Relaxed structures from a DFT study of atomic Ir adsorbed on Ir(111) precovered with 3.9 C per nm²

They can include metastable forms and reference structures, such as a clean host or a free molecule. Learned potentials proposed many of the starting structures, and made any amorphous part.

A slab (C4Ir97), relaxed in rev-vdW-DF2 with the first 64 atoms held:
101
Lattice="10.9144 0 0 -5.4572 9.4522 0 0 0 27.5" pbc="T T F"
Ir 1.364 0.788 6
Ir 4.093 0.788 6
Ir 6.822 0.788 6
Ir 9.55 0.788 6
Ir 0 3.151 6
Ir 2.729 3.151 6
Ir 5.457 3.151 6
Ir 8.186 3.151 6
Ir -1.364 5.514 6
Ir 1.364 5.514 6
Ir 4.093 5.514 6
Ir 6.822 5.514 6
Ir -2.729 7.877 6
Ir 0 7.877 6
Ir 2.729 7.877 6
Ir 5.457 7.877 6
Ir 0 0 8.228
Ir 2.729 0 8.228
Ir 5.457 0 8.228
Ir 8.186 0 8.228
Ir -1.364 2.363 8.228
Ir 1.364 2.363 8.228
Ir 4.093 2.363 8.228
Ir 6.822 2.363 8.228
Ir -2.729 4.726 8.228
Ir 0 4.726 8.228
Ir 2.729 4.726 8.228
Ir 5.457 4.726 8.228
Ir -4.093 7.089 8.228
Ir -1.364 7.089 8.228
Ir 1.364 7.089 8.228
Ir 4.093 7.089 8.228
Ir 0 1.575 10.456
Ir 2.729 1.575 10.456
Ir 5.457 1.575 10.456
Ir 8.186 1.575 10.456
Ir -1.364 3.938 10.456
Ir 1.364 3.938 10.456
Ir 4.093 3.938 10.456
Ir 6.822 3.938 10.456
Ir -2.729 6.301 10.456
Ir 0 6.301 10.456
Ir 2.729 6.301 10.456
Ir 5.457 6.301 10.456
Ir -4.093 8.665 10.456
Ir -1.364 8.665 10.456
Ir 1.364 8.665 10.456
Ir 4.093 8.665 10.456
Ir 1.364 0.788 12.684
Ir 4.093 0.788 12.684
Ir 6.822 0.788 12.684
Ir 9.55 0.788 12.684
Ir 0 3.151 12.684
Ir 2.729 3.151 12.684
Ir 5.457 3.151 12.684
Ir 8.186 3.151 12.684
Ir -1.364 5.514 12.684
Ir 1.364 5.514 12.684
Ir 4.093 5.514 12.684
Ir 6.822 5.514 12.684
Ir -2.729 7.877 12.684
Ir 0 7.877 12.684
Ir 2.729 7.877 12.684
Ir 5.457 7.877 12.684
Ir 0.002 0.002 14.867
Ir -1.362 2.365 14.906
Ir 1.378 2.359 14.913
Ir 4.102 2.365 14.906
Ir 6.828 2.36 14.914
Ir -2.727 4.725 14.877
Ir 0.004 4.735 14.934
Ir 2.732 4.723 14.875
Ir 5.46 4.718 14.905
Ir -1.355 7.071 14.9
Ir 1.368 7.076 14.893
Ir 4.105 7.077 14.911
Ir 6.823 7.084 14.905
Ir -2.719 9.439 14.915
Ir 0.002 9.449 14.88
Ir 2.728 9.439 14.916
Ir 2.745 1.568 17.059
Ir 8.191 1.566 17.059
Ir 0.013 6.321 17.113
Ir 5.469 6.288 17.06
Ir -1.439 8.643 17.131
Ir 1.461 8.641 17.133
Ir 0.011 1.621 17.166
Ir 5.47 1.597 17.207
Ir -1.303 3.901 17.162
Ir 1.33 3.903 17.165
Ir 4.156 3.893 17.169
Ir 6.786 3.897 17.167
Ir -2.729 6.343 17.165
Ir 2.752 6.343 17.162
Ir -4.045 8.634 17.157
Ir 4.072 8.634 17.159
C -2.714 4.705 18.227
C 2.749 4.709 18.226
C -5.441 9.442 18.236
C 5.475 0.024 18.372
Ir 0.004 7.815 19.222

A slab (C4Ir97), relaxed in rev-vdW-DF2 with the first 64 atoms held:
101
Lattice="10.9144 0 0 -5.4572 9.4522 0 0 0 27.5" pbc="T T F"
Ir 1.364 0.788 6
Ir 4.093 0.788 6
Ir 6.822 0.788 6
Ir 9.55 0.788 6
Ir 0 3.151 6
Ir 2.729 3.151 6
Ir 5.457 3.151 6
Ir 8.186 3.151 6
Ir -1.364 5.514 6
Ir 1.364 5.514 6
Ir 4.093 5.514 6
Ir 6.822 5.514 6
Ir -2.729 7.877 6
Ir 0 7.877 6
Ir 2.729 7.877 6
Ir 5.457 7.877 6
Ir 0 0 8.228
Ir 2.729 0 8.228
Ir 5.457 0 8.228
Ir 8.186 0 8.228
Ir -1.364 2.363 8.228
Ir 1.364 2.363 8.228
Ir 4.093 2.363 8.228
Ir 6.822 2.363 8.228
Ir -2.729 4.726 8.228
Ir 0 4.726 8.228
Ir 2.729 4.726 8.228
Ir 5.457 4.726 8.228
Ir -4.093 7.089 8.228
Ir -1.364 7.089 8.228
Ir 1.364 7.089 8.228
Ir 4.093 7.089 8.228
Ir 0 1.575 10.456
Ir 2.729 1.575 10.456
Ir 5.457 1.575 10.456
Ir 8.186 1.575 10.456
Ir -1.364 3.938 10.456
Ir 1.364 3.938 10.456
Ir 4.093 3.938 10.456
Ir 6.822 3.938 10.456
Ir -2.729 6.301 10.456
Ir 0 6.301 10.456
Ir 2.729 6.301 10.456
Ir 5.457 6.301 10.456
Ir -4.093 8.665 10.456
Ir -1.364 8.665 10.456
Ir 1.364 8.665 10.456
Ir 4.093 8.665 10.456
Ir 1.364 0.788 12.684
Ir 4.093 0.788 12.684
Ir 6.822 0.788 12.684
Ir 9.55 0.788 12.684
Ir 0 3.151 12.684
Ir 2.729 3.151 12.684
Ir 5.457 3.151 12.684
Ir 8.186 3.151 12.684
Ir -1.364 5.514 12.684
Ir 1.364 5.514 12.684
Ir 4.093 5.514 12.684
Ir 6.822 5.514 12.684
Ir -2.729 7.877 12.684
Ir 0 7.877 12.684
Ir 2.729 7.877 12.684
Ir 5.457 7.877 12.684
Ir 2.736 0 14.904
Ir 4.105 2.349 14.915
Ir 1.365 2.357 14.867
Ir 6.848 2.359 14.917
Ir 9.548 2.362 14.925
Ir -2.728 4.727 14.867
Ir -0.005 4.712 14.9
Ir 2.739 4.713 14.916
Ir 5.467 4.735 14.899
Ir -1.352 7.083 14.93
Ir 1.379 7.101 14.912
Ir 4.098 7.091 14.867
Ir 6.822 7.08 14.9
Ir -5.441 9.444 14.93
Ir 2.738 9.45 14.888
Ir 0.001 9.451 14.869
Ir 2.768 1.548 17.145
Ir 8.208 1.54 17.126
Ir 5.437 1.653 17.136
Ir -1.331 3.92 17.135
Ir 4.125 3.923 17.065
Ir 0.051 6.282 17.075
Ir 5.499 6.279 17.136
Ir -4.043 8.639 17.076
Ir 1.41 8.605 17.107
Ir -0.054 1.543 17.175
Ir 6.774 3.917 17.169
Ir 1.362 3.989 17.166
Ir 2.692 6.25 17.162
Ir -2.717 6.363 17.168
Ir -1.396 8.643 17.216
Ir 4.106 8.71 17.175
C 1.375 2.348 18.217
C -2.708 4.726 18.223
C 4.114 7.068 18.222
C 0.007 9.422 18.351
Ir 6.89 0.803 19.224
